Relaxed structures: Fm-3m PbS(110) on I-42d CuGaTe2(110)

2 cells of PbS(110) on 1 of CuGaTe2(110), with [1-12] along [1-11]; the film is strained by +1.0% and +0.7% in the plane and −0.7% along its normal. The learned potential PET-MAD placed the film on the substrate, for up to three pairs of terminations. DFT then relaxed up to 6 Å on each side of the interface, with the rest of the substrate held and the rest of the film rigid, and the same atoms of each slab alone.

The interface (11 Cu, 11 Ga, 22 Pb, 22 S and 22 Te atoms), relaxed in r2SCAN+rVV10:
88
Lattice="7.338 0 0 -2.427 6.925 0 0 0 60.48" pbc="T T F"
Te 2.336 6.11 7.936
Te -0.088 2.702 8.219
Ga 6.858 0.208 8.881
Cu 2.103 3.822 8.91
Cu 1.431 6.836 10.231
Te 3.663 2.519 10.383
Ga 6.097 3.525 10.417
Te -1.1 6.148 10.475
Cu 0 0.014 12.525
Ga 2.457 3.441 12.53
Te 2.49 6.083 12.466
Te -0.034 2.576 12.58
Te -1.235 6.019 14.605
Ga 3.669 0 14.654
Te 3.704 2.637 14.702
Cu -1.214 3.462 14.654
Te 0.035 2.637 16.727
Ga 0 0 16.776
Cu 2.455 3.462 16.776
Te 2.434 6.019 16.825
Te 3.648 2.557 18.849
Cu 3.669 0 18.898
Ga -1.214 3.462 18.898
Te -1.178 6.099 18.947
Cu 0 0 21.021
Ga 2.455 3.462 21.021
Te 2.491 6.099 20.972
Te -0.021 2.557 21.07
Ga 3.669 0 23.143
Cu -1.214 3.462 23.143
Te -1.235 6.019 23.094
Te 3.704 2.637 23.192
Te 0.052 2.631 25.193
Cu 2.476 3.451 25.281
Te 2.434 6.01 25.297
Ga -2.423 6.912 25.284
Te 3.691 2.528 27.335
Ga -1.189 3.467 27.337
Cu 1.227 6.901 27.335
Te -1.189 6.093 27.473
Te 0.071 2.552 29.439
Te 2.406 6.108 29.436
Ga 2.594 3.505 29.506
Cu 4.928 6.813 29.611
S 3.143 2.961 31.654
Pb 5.472 1.272 31.842
Pb 0.495 4.904 31.815
S -1.787 6.472 31.793
Pb 4.274 4.798 33.73
Pb 1.754 1.312 33.754
S -0.607 3.014 33.833
S 1.859 6.49 33.812
Pb 5.46 1.337 35.934
S 3.065 3.026 35.945
Pb 0.606 4.758 35.93
S -1.813 6.486 35.858
Pb 1.82 1.306 37.971
S -0.622 3.037 37.971
Pb 4.275 4.768 37.971
S 1.834 6.499 37.971
Pb 5.489 1.306 40.057
S 3.047 3.037 40.057
Pb 0.606 4.768 40.057
S -1.835 6.499 40.057
Pb 1.82 1.306 42.143
S -0.622 3.037 42.143
Pb 4.275 4.768 42.143
S 1.834 6.499 42.143
Pb 5.489 1.306 44.229
S 3.047 3.037 44.229
Pb 0.606 4.768 44.229
S -1.835 6.499 44.229
Pb 1.82 1.306 46.315
S -0.622 3.037 46.315
Pb 4.275 4.768 46.315
S 1.834 6.499 46.315
Pb 5.409 1.363 48.323
S 3.156 2.957 48.3
Pb 0.527 4.825 48.323
S -1.726 6.419 48.3
Pb 1.774 1.337 50.613
Pb 4.23 4.799 50.613
S -0.666 3.062 50.68
S 1.789 6.525 50.68
S 3.119 2.982 52.442
S -1.764 6.445 52.442
Pb 5.285 1.448 52.51
Pb 0.402 4.911 52.51

The strained slab of Fm-3m PbS(110) alone (22 Pb and 22 S atoms), relaxed in r2SCAN+rVV10:
44
Lattice="7.338 0 0 -2.427 6.925 0 0 0 34.56" pbc="T T F"
Pb 5.261 1.467 6.943
Pb 0.378 4.931 6.942
S 3.088 3.009 7.013
S -1.795 6.472 7.012
Pb 1.736 1.365 8.822
S -0.672 3.073 8.751
Pb 4.192 4.829 8.823
S 1.784 6.535 8.752
Pb 5.388 1.381 11.105
S 3.134 2.977 11.141
Pb 0.503 4.843 11.105
S -1.75 6.441 11.142
Pb 1.809 1.315 13.107
S -0.632 3.046 13.107
Pb 4.264 4.778 13.107
S 1.823 6.509 13.107
Pb 5.478 1.315 15.193
S 3.037 3.046 15.193
Pb 0.595 4.778 15.193
S -1.846 6.509 15.193
Pb 1.809 1.315 17.279
S -0.632 3.046 17.279
Pb 4.264 4.778 17.279
S 1.823 6.509 17.279
Pb 5.478 1.315 19.365
S 3.037 3.046 19.365
Pb 0.595 4.778 19.365
S -1.846 6.509 19.365
Pb 1.809 1.315 21.451
S -0.632 3.046 21.451
Pb 4.264 4.778 21.451
S 1.823 6.509 21.451
S 3.145 2.967 23.436
S -1.737 6.429 23.436
Pb 5.398 1.373 23.459
Pb 0.516 4.835 23.459
Pb 1.763 1.346 25.749
Pb 4.219 4.809 25.749
S -0.677 3.072 25.816
S 1.779 6.534 25.816
Pb 5.274 1.458 27.646
S 3.108 2.992 27.578
Pb 0.392 4.921 27.646
S -1.775 6.455 27.578
